Relaxed structures: P63/mmc WSe2(0001) on P63/mmc BN(0001)

4 cells of WSe2(0001) on 7 of BN(0001), with [2-1-10] along [5-4-10]; the film is strained by +0.3% and +0.3% in the plane and +0.2% along its normal. The learned potential PET-MAD placed the film on the substrate, for up to three pairs of terminations. DFT then relaxed up to 6 Å on each side of the interface, with the rest of the substrate held and the rest of the film rigid, and the same atoms of each slab alone.

The interface (42 B, 42 N, 32 Se and 16 W atoms), relaxed in r2SCAN+rVV10:
132
Lattice="-1.2511 6.5011 0 -5.0046 -4.3341 0 0 0 57.6" pbc="T T F"
B -4.988 -2.889 7.236
N -4.988 -1.444 7.235
N -2.486 -1.444 7.235
B -3.737 -0.722 7.236
B -1.234 -0.722 7.236
N -3.737 0.723 7.235
N -1.235 0.723 7.235
B -4.988 1.445 7.236
B -2.486 1.445 7.236
N -4.988 2.89 7.235
N -2.486 2.89 7.235
B -3.737 3.612 7.236
B -1.234 3.612 7.236
N -1.235 5.057 7.235
N -5.014 -2.898 10.559
B -5.014 -1.454 10.559
B -2.512 -1.454 10.559
N -3.763 -0.732 10.559
N -1.261 -0.731 10.559
B -3.763 0.713 10.559
B -1.261 0.713 10.559
N -5.014 1.436 10.559
N -2.512 1.436 10.559
B -5.014 2.88 10.559
B -2.512 2.88 10.559
N -3.763 3.603 10.559
N -1.261 3.603 10.559
B -1.261 5.047 10.559
B -5.005 -2.889 13.927
N -5.005 -1.445 13.927
N -2.502 -1.445 13.927
B -3.753 -0.722 13.927
B -1.251 -0.722 13.927
N -3.753 0.722 13.927
N -1.251 0.722 13.927
B -5.005 1.445 13.927
B -2.502 1.445 13.927
N -5.005 2.889 13.927
N -2.502 2.889 13.927
B -3.753 3.612 13.927
B -1.251 3.612 13.927
N -1.251 5.056 13.927
N -5.005 -2.889 17.163
B -5.005 -1.445 17.163
B -2.502 -1.445 17.163
N -3.753 -0.722 17.163
N -1.251 -0.722 17.163
B -3.753 0.722 17.163
B -1.251 0.722 17.163
N -5.005 1.445 17.163
N -2.502 1.445 17.163
B -5.005 2.889 17.163
B -2.502 2.889 17.163
N -3.753 3.612 17.163
N -1.251 3.612 17.163
B -1.251 5.056 17.163
B -5.005 -2.888 20.502
N -5.006 -1.443 20.502
N -2.503 -1.443 20.502
B -3.754 -0.721 20.501
B -1.252 -0.721 20.502
N -3.754 0.724 20.502
N -1.252 0.724 20.502
B -5.006 1.446 20.502
B -2.503 1.446 20.502
N -5.005 2.891 20.502
N -2.503 2.891 20.502
B -3.754 3.613 20.501
B -1.252 3.613 20.502
N -1.252 5.058 20.502
N -5.024 -2.896 23.798
B -5.023 -1.452 23.813
B -2.521 -1.452 23.815
N -3.772 -0.73 23.82
N -1.269 -0.729 23.803
B -3.772 0.715 23.814
B -1.27 0.716 23.795
N -5.023 1.438 23.824
N -2.521 1.437 23.795
B -5.024 2.883 23.815
B -2.521 2.882 23.811
N -3.772 3.605 23.822
N -1.27 3.605 23.819
B -1.27 5.05 23.817
Se -4.455 -3.453 27.246
Se -1.956 -1.28 27.245
Se -5.082 -0.197 27.244
Se -2.579 1.971 27.247
W -3.832 -1.644 28.906
W -1.328 0.524 28.907
W -4.455 1.606 28.908
W -1.954 3.776 28.906
Se -4.456 -3.45 30.569
Se -1.955 -1.283 30.569
Se -5.082 -0.199 30.569
Se -2.579 1.97 30.569
Se -3.83 -1.645 33.795
Se -1.327 0.522 33.795
Se -4.455 1.606 33.795
Se -1.953 3.773 33.795
W -4.454 -3.451 35.458
W -1.952 -1.284 35.458
W -5.08 -0.2 35.458
W -2.578 1.967 35.458
Se -3.83 -1.645 37.122
Se -1.327 0.522 37.122
Se -4.455 1.606 37.122
Se -1.953 3.773 37.122
Se -4.452 -3.451 40.351
Se -1.95 -1.284 40.351
Se -5.077 -0.2 40.351
Se -2.575 1.967 40.351
W -3.828 -1.645 42.014
W -1.325 0.522 42.014
W -4.453 1.606 42.014
W -1.951 3.773 42.014
Se -4.452 -3.45 43.677
Se -1.95 -1.283 43.677
Se -5.077 -0.2 43.677
Se -2.575 1.967 43.677
Se -3.823 -1.645 46.993
Se -1.321 0.522 46.993
Se -4.449 1.605 46.993
Se -1.946 3.772 46.993
W -4.448 -3.451 48.65
W -1.945 -1.284 48.65
W -5.073 -0.201 48.65
W -2.571 1.966 48.65
Se -3.82 -1.645 50.311
Se -1.318 0.522 50.311
Se -4.446 1.605 50.311
Se -1.944 3.772 50.311

The strained slab of P63/mmc WSe2(0001) alone (32 Se and 16 W atoms), relaxed in r2SCAN+rVV10:
48
Lattice="-1.2511 6.5011 0 -5.0046 -4.3341 0 0 0 38.4" pbc="T T F"
Se -4.465 -3.462 7.643
Se -1.962 -1.294 7.643
Se -5.09 -0.211 7.643
Se -2.587 1.956 7.643
W -3.839 -1.656 9.304
W -1.336 0.511 9.305
W -4.464 1.595 9.304
W -1.962 3.762 9.304
Se -4.464 -3.462 10.967
Se -1.962 -1.295 10.967
Se -5.09 -0.211 10.966
Se -2.588 1.956 10.966
Se -3.853 -1.657 14.258
Se -1.351 0.511 14.258
Se -4.478 1.594 14.258
Se -1.976 3.761 14.258
W -4.478 -3.463 15.922
W -1.975 -1.296 15.922
W -5.103 -0.212 15.922
W -2.601 1.955 15.922
Se -3.853 -1.656 17.585
Se -1.351 0.511 17.585
Se -4.478 1.594 17.585
Se -1.976 3.761 17.585
Se -4.475 -3.462 20.815
Se -1.973 -1.296 20.815
Se -5.101 -0.212 20.815
Se -2.598 1.955 20.815
W -3.851 -1.657 22.477
W -1.348 0.511 22.477
W -4.476 1.594 22.477
W -1.974 3.761 22.477
Se -4.475 -3.462 24.14
Se -1.973 -1.295 24.14
Se -5.101 -0.212 24.14
Se -2.598 1.955 24.14
Se -3.846 -1.657 27.457
Se -1.344 0.51 27.457
Se -4.472 1.593 27.457
Se -1.969 3.76 27.457
W -4.471 -3.463 29.114
W -1.969 -1.296 29.114
W -5.096 -0.213 29.114
W -2.594 1.954 29.114
Se -3.844 -1.657 30.774
Se -1.341 0.51 30.774
Se -4.469 1.593 30.774
Se -1.967 3.76 30.774
